Relaxed structures from a DFT study of atomic O adsorbed on α-cristobalite SiO2(101) with 4.9 Si-H per nm²

They can include metastable forms and reference structures, such as a clean host or a free molecule. Learned potentials proposed many of the starting structures, and made any amorphous part.

A slab (H16O57Si32), relaxed in r2SCAN+rVV10 with the first 40 atoms held:
105
Lattice="12.8567 0 0 -2.0524 12.6918 0 0 0 25" pbc="T T F"
H 7.08 2.814 5
H 3.353 5.987 5
H -0.375 9.16 5
H 8.755 12.333 5
H 1.73 0.184 5.474
H 10.859 3.357 5.474
H 7.132 6.53 5.474
H 3.405 9.703 5.474
O 5.86 1.102 6.332
O 2.133 4.275 6.332
O 11.262 7.448 6.332
O 7.535 10.621 6.332
Si 6.589 2.542 6.355
Si 2.862 5.715 6.355
Si -0.866 8.888 6.355
Si 8.264 12.061 6.355
Si 2.254 0.294 6.843
O 9.267 0.518 6.773
Si 11.383 3.467 6.843
O 5.539 3.691 6.773
Si 7.656 6.64 6.843
O 1.812 6.864 6.773
Si 3.929 9.813 6.843
O 10.941 10.037 6.773
O 0 2.816 6.898
O 9.129 5.989 6.898
O 5.402 9.162 6.898
O 1.675 12.335 6.898
Si 5.232 0.017 7.345
O 2.383 1.84 7.29
Si 1.505 3.19 7.345
O 11.512 5.013 7.29
Si 10.634 6.363 7.345
O 7.785 8.186 7.29
Si 6.907 9.536 7.345
O 4.058 11.358 7.29
O 7.806 2.577 7.414
O 4.078 5.75 7.414
O 0.351 8.923 7.414
O 9.48 12.096 7.414
Si 9.104 1.718 7.845
Si 5.376 4.893 7.844
Si 1.649 8.065 7.844
Si 10.778 11.238 7.845
O 10.408 2.673 7.865
O 6.681 5.846 7.866
O 2.953 9.019 7.865
O -0.775 12.192 7.865
O 5.267 0.643 8.836
O 1.538 3.814 8.837
O 10.664 6.989 8.836
O 6.94 10.169 8.831
O 8.899 1.126 9.33
O 5.171 4.303 9.331
O 1.448 7.465 9.327
O 10.575 10.644 9.33
Si 4.7 0.371 10.32
O 0.216 2.114 10.324
Si 0.971 3.543 10.321
O 9.355 5.287 10.331
Si 10.104 6.72 10.324
O 5.627 8.463 10.302
Si 6.375 9.895 10.317
O 1.887 11.637 10.319
O 3.665 1.542 10.725
O -0.066 4.711 10.729
O 9.062 7.88 10.737
O 5.333 11.058 10.722
Si 9.5 1.279 10.822
Si 5.775 4.46 10.821
Si 2.059 7.629 10.815
Si -1.679 10.8 10.822
O 10.968 0.613 10.906
O 7.242 3.794 10.907
O 3.526 6.96 10.897
O -0.211 10.132 10.905
O 9.648 2.833 11.247
O 2.199 9.183 11.23
O -1.531 12.354 11.244
Si 12.477 1.004 11.344
Si 8.753 4.178 11.347
O 5.918 6.011 11.253
Si 5.035 7.364 11.322
Si 1.3 10.524 11.339
O 5.897 0.395 11.407
O 2.171 3.571 11.405
O 11.311 6.752 11.399
O 7.584 9.931 11.387
O 8.508 0.518 11.84
Si 3.49 2.725 11.821
O 4.783 3.7 11.842
Si -0.231 5.903 11.82
O 1.072 6.863 11.838
Si 8.887 9.075 11.825
O 10.19 10.036 11.841
Si 5.162 12.236 11.826
H 12.52 1.519 12.721
H 8.795 4.69 12.725
H 1.347 11.034 12.718
O 5.125 8.036 12.796
H 3.314 2.179 13.171
H -0.411 5.36 13.171
H 8.702 8.537 13.176
H 4.984 11.691 13.174
H 4.926 7.497 13.564

A slab (H16O57Si32), relaxed in r2SCAN+rVV10 with the first 40 atoms held:
105
Lattice="12.8567 0 0 -2.0524 12.6918 0 0 0 25" pbc="T T F"
H 7.08 2.814 5
H 3.353 5.987 5
H -0.375 9.16 5
H 8.755 12.333 5
H 1.73 0.184 5.474
H 10.859 3.357 5.474
H 7.132 6.53 5.474
H 3.405 9.703 5.474
O 5.86 1.102 6.332
O 2.133 4.275 6.332
O 11.262 7.448 6.332
O 7.535 10.621 6.332
Si 6.589 2.542 6.355
Si 2.862 5.715 6.355
Si -0.866 8.888 6.355
Si 8.264 12.061 6.355
Si 2.254 0.294 6.843
O 9.267 0.518 6.773
Si 11.383 3.467 6.843
O 5.539 3.691 6.773
Si 7.656 6.64 6.843
O 1.812 6.864 6.773
Si 3.929 9.813 6.843
O 10.941 10.037 6.773
O 0 2.816 6.898
O 9.129 5.989 6.898
O 5.402 9.162 6.898
O 1.675 12.335 6.898
Si 5.232 0.017 7.345
O 2.383 1.84 7.29
Si 1.505 3.19 7.345
O 11.512 5.013 7.29
Si 10.634 6.363 7.345
O 7.785 8.186 7.29
Si 6.907 9.536 7.345
O 4.058 11.358 7.29
O 7.806 2.577 7.414
O 4.078 5.75 7.414
O 0.351 8.923 7.414
O 9.48 12.096 7.414
Si 5.377 4.892 7.845
Si 1.65 8.065 7.845
Si 10.78 11.239 7.845
Si 9.101 1.716 7.85
O 10.407 2.671 7.864
O 6.679 5.848 7.865
O 2.954 9.018 7.864
O -0.773 12.193 7.864
O 5.268 0.657 8.828
O 1.529 3.818 8.835
O 10.656 6.995 8.834
O 6.946 10.149 8.836
O 8.89 1.126 9.337
O 5.177 4.304 9.332
O 1.449 7.474 9.331
O 10.589 10.654 9.336
Si 4.698 0.457 10.319
O 0.137 2.161 10.313
Si 0.924 3.573 10.309
O 9.277 5.359 10.341
Si 10.075 6.764 10.32
Si 6.409 9.88 10.326
O 5.671 8.454 10.422
O 1.987 11.682 10.42
O 5.302 11.098 10.52
O 3.58 1.584 10.639
O -0.097 4.763 10.688
O 9.065 7.962 10.712
Si 9.474 1.323 10.83
Si 5.753 4.45 10.835
Si 2.047 7.644 10.823
Si -1.656 10.851 10.821
O 7.221 3.784 10.942
O 3.516 6.979 10.915
O -0.175 10.221 10.908
O 10.925 0.626 10.953
O 9.66 2.893 11.184
O 2.198 9.195 11.24
O -1.546 12.412 11.224
Si 12.44 1.044 11.348
Si 8.733 4.211 11.345
O 5.905 5.995 11.282
O 5.871 0.689 11.408
O 2.107 3.59 11.413
O 11.274 6.78 11.406
Si 5.017 7.343 11.405
O 7.601 10.009 11.399
Si 1.34 10.556 11.385
Si 3.43 2.73 11.785
O 4.732 3.691 11.826
Si -0.26 5.929 11.807
O 1.041 6.891 11.836
Si 8.909 9.14 11.822
O 8.476 0.649 11.904
O 10.22 10.086 11.851
O 4.973 11.045 11.971
Si 4.998 12.687 12.264
H 12.509 1.559 12.724
H 8.797 4.692 12.734
H 5.032 7.822 12.792
H 1.363 11.018 12.781
H 3.267 2.135 13.116
H -0.437 5.362 13.148
H 8.715 8.583 13.164
H 6.793 0.104 13.703

A slab (H16O57Si32), relaxed in r2SCAN+rVV10 with the first 40 atoms held:
105
Lattice="12.8567 0 0 -2.0524 12.6918 0 0 0 25" pbc="T T F"
H 7.08 2.814 5
H 3.353 5.987 5
H -0.375 9.16 5
H 8.755 12.333 5
H 1.73 0.184 5.474
H 10.859 3.357 5.474
H 7.132 6.53 5.474
H 3.405 9.703 5.474
O 5.86 1.102 6.332
O 2.133 4.275 6.332
O 11.262 7.448 6.332
O 7.535 10.621 6.332
Si 6.589 2.542 6.355
Si 2.862 5.715 6.355
Si -0.866 8.888 6.355
Si 8.264 12.061 6.355
Si 2.254 0.294 6.843
O 9.267 0.518 6.773
Si 11.383 3.467 6.843
O 5.539 3.691 6.773
Si 7.656 6.64 6.843
O 1.812 6.864 6.773
Si 3.929 9.813 6.843
O 10.941 10.037 6.773
O 0 2.816 6.898
O 9.129 5.989 6.898
O 5.402 9.162 6.898
O 1.675 12.335 6.898
Si 5.232 0.017 7.345
O 2.383 1.84 7.29
Si 1.505 3.19 7.345
O 11.512 5.013 7.29
Si 10.634 6.363 7.345
O 7.785 8.186 7.29
Si 6.907 9.536 7.345
O 4.058 11.358 7.29
O 7.806 2.577 7.414
O 4.078 5.75 7.414
O 0.351 8.923 7.414
O 9.48 12.096 7.414
Si 9.104 1.719 7.845
Si 5.376 4.892 7.844
Si 1.649 8.065 7.845
Si 10.778 11.238 7.844
O 10.408 2.673 7.865
O 6.68 5.846 7.865
O 2.954 9.019 7.864
O -0.774 12.192 7.865
O 5.262 0.64 8.837
O 1.536 3.817 8.835
O 10.663 6.989 8.836
O 6.951 10.157 8.836
O 8.899 1.126 9.33
O 5.172 4.3 9.33
O 1.445 7.472 9.33
O 10.574 10.646 9.329
Si 4.691 0.379 10.322
O 0.206 2.125 10.323
Si 0.965 3.552 10.319
O 9.333 5.296 10.325
Si 10.091 6.723 10.319
O 5.596 8.483 10.325
Si 6.363 9.906 10.315
O 1.875 11.647 10.334
O 3.662 1.557 10.723
O -0.072 4.722 10.722
O 9.054 7.895 10.721
O 5.343 11.095 10.69
Si 9.499 1.286 10.822
Si 5.77 4.468 10.821
Si 2.042 7.637 10.822
Si -1.682 10.808 10.821
O 10.965 0.618 10.912
O 7.234 3.793 10.915
O 3.507 6.965 10.916
O -0.22 10.135 10.916
O 9.644 2.841 11.242
O 5.923 6.026 11.231
O 2.192 9.191 11.238
O -1.533 12.363 11.239
Si 12.476 1.013 11.343
Si 8.745 4.184 11.347
Si 5.018 7.364 11.344
O 5.89 0.406 11.404
O 2.161 3.579 11.406
O 11.288 6.75 11.405
O 7.552 9.922 11.416
Si 1.291 10.532 11.355
O 8.509 0.522 11.84
Si 3.485 2.738 11.823
O 4.772 3.718 11.842
Si -0.247 5.906 11.821
O 1.045 6.88 11.839
Si 8.881 9.08 11.818
O 10.17 10.056 11.836
Si 5.153 12.256 11.806
H 12.522 1.524 12.722
H 8.795 4.696 12.724
H 5.071 7.872 12.723
H 1.33 11.038 12.733
H 3.308 2.188 13.17
H -0.424 5.355 13.168
H 8.707 8.532 13.168
O 4.88 11.649 13.282
H 5.626 11.299 13.77
